Relaxed point defects in MgBeSi2P4 (I-4)

Each is one defect in a periodic cell, named by the atoms that it adds and removes. Nearby atoms may have rearranged, and its site needn't be the most stable one. Unless it was free, the lattice is the bulk crystal's, which may come from another functional.

Ir in place of one Si atom (Be6IrMg6P24Si11, charge -1), loosely relaxed in r2SCAN:
48
Lattice="2.6844 -8.0531 -5.2085 2.6844 8.0531 -5.2085 8.0531 -2.6844 5.2085" pbc="T T T"
Mg 5.368 0.004 -10.397
Be 5.393 -2.704 -7.882
P 4.248 -1.172 -6.802
P 6.461 1.179 -6.824
P 9.476 -1.221 -6.664
P 6.609 -4.05 -6.585
P 4.113 4.023 -6.627
Mg 2.812 -2.539 -5.275
Mg 7.891 2.526 -5.273
Si 5.369 -5.315 -5.209
Mg 7.963 -2.516 -5.173
Ir 5.392 -0.028 -5.189
Si 5.36 5.259 -5.21
Mg 2.791 2.547 -5.126
P 9.45 -4.082 -3.862
P 11.95 -1.177 -3.911
P 4.116 6.535 -3.887
P 6.631 -6.575 -3.849
P 4.117 -4.074 -3.825
P 9.429 1.227 -3.82
P 6.625 4.057 -3.796
P 6.602 -1.145 -3.593
P 4.179 1.132 -3.617
Si 5.333 -8.056 -2.713
Be 2.657 -5.347 -2.733
Si 10.752 -2.66 -2.685
Be 8.055 -5.338 -2.619
Si 10.732 2.652 -2.609
Be 8.038 5.347 -2.615
Si 5.391 -2.686 -2.521
Be 2.674 -0.018 -2.501
Be 8.099 -0.006 -2.487
Si 5.374 2.661 -2.501
P 9.31 -6.718 -1.409
P 9.332 -1.473 -1.352
P 1.435 1.46 -1.372
P 9.3 3.95 -1.402
P 6.801 -4.018 -1.338
P 3.886 -1.49 -1.332
P 6.865 1.431 -1.317
Si 8.012 -7.987 -0.064
Si 8.066 -2.726 0.029
Mg 5.365 -0.023 -0.008
Si 8.08 2.713 0.026
P 9.345 -3.936 1.429
P 6.794 -1.468 1.401
P 9.339 1.427 1.377
Si 8.048 0.013 2.607

Ir in place of one Si atom (Be6IrMg6P24Si11, charge +1), loosely relaxed in r2SCAN:
48
Lattice="2.6844 -8.0531 -5.2085 2.6844 8.0531 -5.2085 8.0531 -2.6844 5.2085" pbc="T T T"
Be 5.412 -2.716 -7.842
P 4.168 -1.213 -6.656
P 6.556 1.244 -6.686
P 6.595 -4.085 -6.581
P 9.501 -1.242 -6.631
P 4.11 4.096 -6.624
Si 5.361 -5.365 -5.212
Mg 2.699 -2.663 -5.216
Mg 8.043 -2.627 -5.213
Ir 5.367 0.02 -5.209
Mg 7.996 2.672 -5.207
Si 5.338 5.348 -5.216
P 11.981 -1.207 -3.853
P 6.633 -6.586 -3.831
P 4.092 -4.145 -3.819
P 9.464 -4.118 -3.826
P 9.463 1.236 -3.839
P 6.606 4.144 -3.813
P 4.084 6.596 -3.841
P 6.592 -1.207 -3.75
P 4.112 1.228 -3.747
Si 5.381 -8.071 -2.666
Be 2.619 -5.33 -2.654
Si 10.704 -2.64 -2.654
Be 8.046 -5.352 -2.616
Si 5.328 -2.709 -2.567
Be 2.647 -0.029 -2.58
Be 8.074 0.047 -2.588
Si 5.387 2.711 -2.559
P 9.29 -6.763 -1.419
P 6.805 -3.964 -1.393
P 3.885 -1.433 -1.383
P 9.263 -1.424 -1.401
P 1.45 1.439 -1.414
P 6.838 1.437 -1.381
P 9.276 3.959 -1.42
Si 8.042 -8.02 -0.037
Si 8.037 -2.686 0.002
Mg 5.368 -0.002 -0.015
Mg 10.734 -0.02 -0.004
Si 8.065 2.71 -0.003
P 9.31 -3.915 1.386
P 6.784 -1.447 1.388
P 9.322 1.469 1.399
Si 8.035 -5.364 2.589
Be 5.36 -2.677 2.588
Si 8.049 0.009 2.589
Mg 8.043 -2.672 5.183

Ir in place of one Si atom (Be6IrMg6P24Si11, charge +3), loosely relaxed in r2SCAN:
48
Lattice="2.6844 -8.0531 -5.2085 2.6844 8.0531 -5.2085 8.0531 -2.6844 5.2085" pbc="T T T"
Be 5.269 -2.646 -7.899
Be 5.338 2.644 -7.759
Si 8.055 -0.047 -7.742
P 4.095 -1.324 -6.615
P 9.478 -1.342 -6.567
P 6.593 1.228 -6.583
P 4.15 4.125 -6.598
Mg 7.924 -2.894 -5.388
Si 5.397 -0.098 -5.254
Si 10.734 -0.055 -5.199
Mg 8.035 2.638 -5.157
Mg 2.733 2.693 -5.201
Si 5.346 -5.361 -4.838
P 6.658 -1.343 -3.861
P 9.389 -4.14 -3.811
P 12.042 -1.262 -3.839
P 4.144 1.114 -3.808
P 9.493 1.185 -3.802
P 6.586 4.197 -3.771
P 4.1 6.592 -3.795
P 6.68 -6.647 -3.686
P 4.028 -4.085 -3.666
Be 8.126 -0.11 -2.686
Ir 5.382 2.65 -2.662
Si 10.741 -2.705 -2.645
Be 2.679 -0.032 -2.609
Si 10.741 2.659 -2.605
Be 8.042 -5.349 -2.509
Si 5.376 -2.663 -2.534
P 6.994 1.568 -1.572
P 1.759 1.779 -1.555
P 3.487 3.438 -1.633
P 9.338 -1.437 -1.377
P 3.944 -1.347 -1.365
P 9.288 3.98 -1.446
P 9.252 -6.787 -1.349
P 6.799 -3.929 -1.318
Mg 0.124 0.066 -0.07
Mg 5.416 0.141 -0.063
Si 8.07 -2.658 0.02
Si 2.677 -2.626 -0.035
Si 8.056 2.781 0.03
Mg 10.695 -5.36 0.054
P 9.314 1.486 1.326
P 6.819 -1.357 1.362
P 9.285 -3.885 1.45
Be 5.451 -2.595 2.612
Si 8.013 0.136 2.569

Ir in place of one Si atom (Be6IrMg6P24Si11, charge -3), relaxed in r2SCAN:
48
Lattice="2.6844 -8.0531 -5.2085 2.6844 8.0531 -5.2085 8.0531 -2.6844 5.2085" pbc="T T T"
Mg 5.365 0.009 -10.405
Be 5.302 -2.623 -7.776
Be 5.341 2.678 -7.719
P 6.434 -4.062 -6.704
P 4.111 -1.261 -6.6
P 9.513 -1.225 -6.598
P 6.574 1.245 -6.515
P 4.138 4.117 -6.503
Mg 8.05 -2.83 -5.37
Si 5.296 -5.295 -5.263
Si 5.321 -0.056 -5.114
Mg 2.786 2.598 -5.061
Si 5.435 5.383 -5.089
Mg 7.945 2.709 -5.022
P 6.581 -6.562 -3.866
P 9.494 -4.193 -3.874
P 4.035 -4.163 -3.765
P 6.674 -1.355 -3.833
P 11.987 -1.229 -3.785
P 9.473 1.187 -3.772
P 4.094 6.642 -3.771
P 4.102 1.094 -3.664
P 6.65 4.242 -3.642
Si 5.359 -8.004 -2.579
Be 8.036 -5.367 -2.636
Si 5.348 -2.717 -2.589
Si 10.725 -2.731 -2.612
Be 2.647 -0.088 -2.632
Be 8.127 -0.14 -2.573
Si 10.719 2.649 -2.542
Ir 5.363 2.662 -2.503
P 7.003 1.342 -1.553
P 9.285 -6.788 -1.422
P 6.778 -4.006 -1.363
P 9.332 -1.483 -1.351
P 3.902 -1.446 -1.394
P 1.418 1.4 -1.432
P 9.288 3.973 -1.405
Mg 5.35 0.174 -0.205
Si 8.088 2.591 -0.08
Si 8.059 -8.027 0.008
Mg 10.719 -5.366 0.016
Si 8.012 -2.702 0.007
P 6.769 -1.349 1.316
P 9.236 -3.968 1.412
P 9.357 1.466 1.395
Be 5.41 -2.583 2.563
Si 8.075 0.015 2.563

Ir in place of one Si atom (Be6IrMg6P24Si11, charge -2, atomic moments summing to 0.6 μB), relaxed in r2SCAN:
48
Lattice="2.6844 -8.0531 -5.2085 2.6844 8.0531 -5.2085 8.0531 -2.6844 5.2085" pbc="T T T"
Be 5.367 -2.671 -7.806
Be 5.355 2.686 -7.748
P 6.556 -4.101 -6.68
P 4.132 -1.291 -6.631
P 9.518 -1.221 -6.598
P 6.572 1.25 -6.532
P 4.145 4.123 -6.528
Si 5.339 -5.313 -5.262
Mg 8.047 -2.753 -5.305
Mg 2.685 -8.039 -5.195
Mg 2.68 -2.68 -5.199
Si 5.316 -0.062 -5.16
Mg 2.759 2.624 -5.109
Mg 7.963 2.714 -5.064
P 9.483 -4.166 -3.858
P 6.597 -6.573 -3.848
P 4.067 -4.157 -3.789
P 6.655 -1.298 -3.819
P 11.994 -1.219 -3.791
P 9.469 1.206 -3.781
P 4.108 6.634 -3.788
P 4.042 1.06 -3.713
P 6.698 4.296 -3.671
Ir 5.366 2.665 -2.73
Si 5.361 -8.01 -2.583
Be 8.038 -5.36 -2.628
Si 5.351 -2.7 -2.601
Si 10.733 -2.716 -2.618
Be 2.602 -0.097 -2.641
Be 8.075 -0.059 -2.582
Si 10.717 2.655 -2.554
P 6.878 1.408 -1.496
P 9.288 -6.778 -1.416
P 6.782 -3.979 -1.373
P 9.315 -1.455 -1.371
P 3.899 -1.422 -1.415
P 1.429 1.413 -1.421
P 9.294 3.972 -1.399
Mg 5.36 0.092 -0.112
Si 8.068 2.631 -0.062
Si 8.058 -8.023 0.011
Si 8.026 -2.692 0.001
Si 2.75 -2.655 0.075
P 6.806 -1.362 1.346
P 9.241 -3.972 1.397
P 9.352 1.47 1.384
Be 5.445 -2.558 2.583
Si 8.087 0.029 2.578

Ir in place of one Si atom (Be6IrMg6P24Si11, atomic moments summing to 0.6 μB), loosely relaxed in r2SCAN:
48
Lattice="2.6844 -8.0531 -5.2085 2.6844 8.0531 -5.2085 8.0531 -2.6844 5.2085" pbc="T T T"
Be 5.402 -2.713 -7.859
P 6.518 1.207 -6.756
P 4.214 -1.198 -6.737
P 6.61 -4.072 -6.58
P 9.49 -1.238 -6.647
P 4.119 4.051 -6.619
Si 5.368 -5.339 -5.208
Mg 2.76 -2.603 -5.25
Mg 8.006 -2.574 -5.186
Ir 5.379 -0.004 -5.196
Mg 2.745 2.599 -5.16
Mg 7.954 2.591 -5.238
Si 5.353 5.298 -5.208
P 11.975 -1.196 -3.88
P 4.102 6.561 -3.864
P 6.635 -6.583 -3.84
P 4.112 -4.105 -3.821
P 9.46 -4.108 -3.845
P 9.453 1.224 -3.823
P 6.621 4.092 -3.803
P 6.598 -1.178 -3.66
P 4.149 1.172 -3.666
Si 5.362 -8.069 -2.692
Be 2.652 -5.342 -2.691
Si 10.733 -2.657 -2.674
Be 8.056 -5.352 -2.614
Si 10.733 2.661 -2.607
Be 8.046 5.354 -2.616
Si 5.366 -2.702 -2.531
Be 2.662 -0.028 -2.532
Be 8.089 0.009 -2.531
Si 5.387 2.681 -2.524
P 9.302 -6.747 -1.407
P 6.811 -3.999 -1.358
P 9.309 -1.455 -1.371
P 1.444 1.446 -1.386
P 9.29 3.945 -1.409
P 3.89 -1.464 -1.347
P 6.854 1.426 -1.342
Si 8.029 -8.013 -0.046
Si 8.06 -2.71 0.021
Mg 5.372 -0.02 0.001
Si 8.078 2.702 0.015
P 9.33 -3.934 1.412
P 6.798 -1.465 1.403
P 9.335 1.44 1.391
Si 8.052 0.008 2.604
Mg 8.049 -2.684 5.202

Ir in place of one Si atom (Be6IrMg6P24Si11, charge +2, atomic moments summing to 0.6 μB), loosely relaxed in r2SCAN:
48
Lattice="2.6844 -8.0531 -5.2085 2.6844 8.0531 -5.2085 8.0531 -2.6844 5.2085" pbc="T T T"
Be 5.414 -2.731 -7.85
P 4.175 -1.202 -6.662
P 6.542 1.223 -6.693
P 6.589 -4.088 -6.584
P 9.523 -1.237 -6.616
P 4.111 4.111 -6.614
Si 5.364 -5.374 -5.215
Mg 2.698 -2.668 -5.195
Mg 8.054 -2.633 -5.233
Ir 5.37 0.016 -5.206
Mg 7.992 2.675 -5.179
Si 5.336 5.374 -5.222
P 6.636 -6.587 -3.831
P 4.095 -4.156 -3.821
P 9.451 -4.135 -3.831
P 11.988 -1.217 -3.827
P 4.129 1.218 -3.752
P 9.476 1.237 -3.834
P 6.61 4.176 -3.817
P 4.081 6.603 -3.822
P 6.584 -1.207 -3.745
Si 5.41 -8.079 -2.663
Si 10.679 -2.644 -2.662
Be 8.043 -5.362 -2.613
Be 2.618 -5.309 -2.645
Si 5.32 -2.729 -2.559
Be 2.623 -0.029 -2.588
Be 8.092 0.05 -2.593
Si 5.392 2.742 -2.57
P 9.305 -6.761 -1.417
P 6.796 -3.98 -1.391
P 3.896 -1.417 -1.396
P 9.243 -1.439 -1.398
P 1.452 1.432 -1.415
P 6.829 1.432 -1.41
P 9.271 3.965 -1.42
Si 8.06 -8.013 -0.024
Si 8.017 -2.694 0.008
Mg 5.374 0.002 -0.013
Mg 10.715 -0.015 -0.028
Si 8.063 2.702 -0.021
P 9.301 -3.916 1.382
P 6.783 -1.443 1.391
P 9.317 1.465 1.393
Si 8.033 -5.357 2.594
Be 5.367 -2.663 2.592
Si 8.053 0.004 2.591
Mg 8.043 -2.671 5.187
